Relaxed surfaces of AgZn2AlSe4 (I-4)

Miller indices refer to the conventional cell with roughly a = 5.8 Å, c = 11.3 Å. A slab's termination, or an adsorbate's site, needn't be the most stable one. Unless it was free, the lattice is the bulk crystal's, which may come from another functional.

A (110) slab with AgSe2Zn beyond the crystal's formula (Ag4Al3Se14Zn7), relaxed in r2SCAN+rVV10:
28
Lattice="7.0109 0 0 -2.3672 6.5992 0 0 0 26.5811" pbc="T T F"
Se 2.223 5.96 7.051
Se -0.182 2.442 7.201
Zn 6.68 0.125 7.776
Ag 2.085 3.526 7.751
Se -1.055 5.648 9.099
Al -1.107 3.242 9.222
Zn 1.273 6.518 9.175
Se 3.653 2.394 9.407
Se 0.035 2.574 11.245
Ag -2.313 6.57 11.178
Zn 2.384 3.253 11.312
Se 2.244 5.695 11.314
Se 3.571 2.37 13.246
Zn -1.14 3.269 13.291
Se -1.07 5.738 13.336
Al 1.19 6.563 13.291
Se -0.089 2.398 15.336
Se 2.363 5.863 15.267
Zn -2.303 6.556 15.269
Ag 2.367 3.258 15.403
Se -1.065 5.652 17.174
Al -1.103 3.247 17.36
Zn 1.26 6.499 17.406
Se 3.661 2.386 17.482
Ag 6.717 0.147 18.83
Zn 2.093 3.569 18.805
Se -0.039 2.646 19.38
Se 2.106 5.794 19.531

A (110) slab with Ag2Se6 beyond the crystal's formula (Ag6Al4Se22Zn8, net moment 0.4 μB), relaxed in r2SCAN+rVV10:
40
Lattice="8.0692 0 0 0 11.4673 0 0 0 26.3004" pbc="T T F"
Se 7.64 8.152 8.018
Se 1.833 7.84 8.697
Se 6.232 1.764 8.787
Se 1.99 1.519 9.273
Se 6.158 7.037 9.419
Ag 4.322 0.385 9.633
Zn 7.963 0.456 9.689
Ag 1.88 5.589 9.768
Zn 6.016 2.971 10.852
Se 3.953 4.342 10.883
Zn 1.874 8.637 11.021
Al 2.097 2.856 11.245
Se 0.103 4.26 11.176
Se 4.011 9.899 11.233
Se 7.942 10.045 11.162
Al 6.049 8.579 11.259
Se 5.88 1.616 12.987
Se 1.929 7.231 13.049
Ag 0 0.282 13.15
Ag 4.035 5.595 13.15
Zn 0 5.692 13.15
Zn 4.035 11.463 13.15
Se 2.189 1.616 13.314
Se 6.14 7.231 13.251
Al 2.021 8.579 15.042
Al 5.972 2.856 15.056
Se 7.967 4.26 15.124
Se 4.058 9.899 15.067
Se 0.127 10.045 15.139
Zn 6.195 8.637 15.279
Zn 2.054 2.971 15.449
Se 4.116 4.342 15.418
Ag 6.189 5.589 16.533
Zn 0.106 0.456 16.612
Ag 3.747 0.385 16.668
Se 1.911 7.037 16.881
Se 6.08 1.519 17.028
Se 1.837 1.764 17.513
Se 6.236 7.84 17.603
Se 0.429 8.152 18.282

A (110) slab with Ag2Se8Zn2 beyond the crystal's formula (Ag6Al4Se24Zn10), relaxed in r2SCAN+rVV10:
44
Lattice="8.0692 0 0 0 11.4673 0 0 0 26.7073" pbc="T T F"
Se 4.484 10.021 7.436
Se 6.538 9.315 8.064
Se 5.862 1.623 9.149
Se 1.827 7.558 9.143
Zn 3.96 0.071 9.34
Se 1.913 1.324 9.281
Se 6.068 7.287 9.457
Ag 7.782 11.402 9.482
Ag 3.774 6.063 9.751
Zn 0.086 6.177 9.892
Se 0 4.169 11.131
Zn 2.032 2.658 11.243
Al 6.053 2.811 11.164
Al 2.095 8.589 11.271
Se 4.037 9.982 11.285
Se 4.047 4.154 11.38
Se 0.07 9.904 11.547
Zn 6.016 8.589 11.565
Se 6.163 1.576 13.237
Se 2.112 7.127 13.191
Zn 0 0.092 13.354
Ag 4.035 0.092 13.354
Ag 0 5.555 13.354
Zn 4.035 5.61 13.354
Se 1.907 1.576 13.471
Se 5.957 7.127 13.517
Zn 2.053 8.589 15.142
Se 7.999 9.904 15.161
Se 4.022 4.154 15.327
Al 5.974 8.589 15.436
Se 4.033 9.982 15.422
Zn 6.038 2.658 15.464
Al 2.017 2.811 15.543
Se 0 4.169 15.577
Zn 7.983 6.177 16.816
Ag 4.295 6.063 16.956
Ag 0.287 11.402 17.226
Se 2.001 7.287 17.25
Zn 4.11 0.071 17.367
Se 6.156 1.324 17.427
Se 2.207 1.623 17.558
Se 6.243 7.558 17.564
Se 1.531 9.315 18.643
Se 3.585 10.021 19.271

A (110) slab with Se6Zn2 beyond the crystal's formula (Ag4Al4Se22Zn10), relaxed in r2SCAN+rVV10:
40
Lattice="8.0692 0 0 0 11.4673 0 0 0 26.7073" pbc="T T F"
Se 8.044 8.409 8.213
Se 2.156 1.722 9.036
Se 5.994 1.617 9.347
Se 6.203 7.305 9.265
Se 1.719 7.283 9.384
Ag 0.152 0.402 9.773
Zn 3.974 0.503 9.791
Zn 7.904 5.883 10.139
Se 3.966 9.926 11.101
Zn 2.26 2.813 11.161
Se 4.152 4.433 11.241
Al 5.963 2.841 11.341
Se 0.03 4.005 11.399
Zn 6.038 8.618 11.399
Al 1.941 8.694 11.422
Se 8.043 10.013 11.514
Se 2.033 1.544 13.319
Se 2.156 7.232 13.296
Zn 0 0.204 13.354
Se 6.036 1.544 13.388
Zn 4.035 5.566 13.354
Ag 0 5.769 13.354
Se 5.913 7.232 13.411
Ag 4.035 11.284 13.354
Se 0.027 10.013 15.193
Se 8.039 4.005 15.308
Zn 2.031 8.618 15.309
Al 6.128 8.694 15.286
Al 2.106 2.841 15.366
Zn 5.809 2.813 15.546
Se 3.917 4.433 15.466
Se 4.103 9.926 15.607
Zn 0.166 5.883 16.568
Ag 7.917 0.402 16.934
Zn 4.096 0.503 16.916
Se 6.35 7.283 17.323
Se 2.075 1.617 17.36
Se 1.866 7.305 17.442
Se 5.913 1.722 17.671
Se 0.025 8.409 18.495

A (110) slab with Al2Se12Zn2 beyond the crystal's formula (Ag4Al6Se28Zn10, net moment 2 μB), relaxed in r2SCAN+rVV10:
48
Lattice="8.0692 0 0 0 11.4673 0 0 0 26.5811" pbc="T T F"
Se 5.514 7.467 7.344
Se 3.245 7.178 7.443
Se 1.751 1.291 7.478
Se 7.767 0.259 7.651
Se 3.869 4.062 8.765
Se 8.02 4.355 9.149
Se 0.116 9.8 9.127
Al 1.867 2.845 9.325
Zn 2.537 8.653 9.302
Al 5.956 8.772 9.347
Se 4.22 10.388 9.252
Zn 5.911 3.279 9.726
Ag 4.051 5.515 10.922
Zn 8.06 5.791 11.114
Se 6.078 7.286 11.218
Ag 0.023 11.386 11.226
Zn 4.012 0.133 11.341
Se 2.05 1.562 11.345
Se 1.975 7.29 11.259
Se 6.008 1.551 11.412
Se 8.05 4.317 13.128
Al 1.996 8.681 13.228
Zn 6.03 8.69 13.247
Zn 2.039 2.957 13.335
Se 4.1 4.337 13.326
Se 3.97 10.071 13.255
Al 6.074 2.947 13.353
Se 0.019 10.05 13.453
Zn 4.057 5.867 15.241
Se 2.062 7.284 15.169
Se 6.019 7.295 15.236
Se 6.094 1.557 15.323
Se 1.991 1.552 15.363
Ag 8.046 5.652 15.355
Zn 0.009 0.057 15.467
Ag 4.018 11.248 15.659
Zn 2.159 9.013 16.856
Al 2.113 3.039 17.234
Zn 5.532 2.919 17.279
Se 3.849 4.655 17.329
Al 6.202 8.579 17.256
Se 0.049 10.089 17.432
Se 7.953 4.066 17.454
Se 4.201 9.796 17.816
Se 0.302 5.993 18.931
Se 4.824 1.445 19.139
Se 6.318 7.024 19.104
Se 2.555 1.733 19.237

A (110) slab with Al2Se8 beyond the crystal's formula (Ag4Al6Se24Zn8, net moment 1.8 μB), relaxed in r2SCAN+rVV10:
42
Lattice="8.0692 0 0 0 11.4673 0 0 0 26.5811" pbc="T T F"
Se 1.803 1.213 7.622
Se 7.89 0.253 8.305
Se 3.949 4.15 8.764
Se 4.663 10.358 9.13
Se 0.045 4.375 9.264
Se 0.566 9.577 9.321
Al 1.987 2.909 9.366
Zn 5.97 3.322 9.704
Al 6.362 9.101 9.965
Ag 3.816 5.635 10.903
Zn 4.089 0.035 11.17
Se 1.9 7.436 11.196
Ag 8.062 11.403 11.178
Se 2.127 1.514 11.326
Zn 0.118 5.804 11.272
Se 6.077 7.173 11.262
Se 6.019 1.602 11.402
Se 4.019 10.007 13.175
Zn 2.017 2.962 13.291
Al 6.052 3.052 13.291
Se 4.046 4.397 13.282
Se 8.058 4.397 13.299
Zn 6.052 8.55 13.291
Al 2.017 8.557 13.291
Se 0.016 10.007 13.406
Se 6.085 1.602 15.179
Se 1.907 1.514 15.255
Zn 3.917 5.804 15.309
Se 6.027 7.173 15.319
Zn 8.015 0.035 15.411
Se 2.135 7.436 15.385
Ag 4.042 11.403 15.403
Ag 0.219 5.635 15.678
Al 5.742 9.101 16.616
Zn 6.134 3.322 16.877
Al 2.047 2.909 17.215
Se 3.99 4.375 17.317
Se 3.469 9.577 17.26
Se 7.441 10.358 17.451
Se 0.085 4.15 17.817
Se 4.213 0.253 18.276
Se 2.231 1.213 18.959
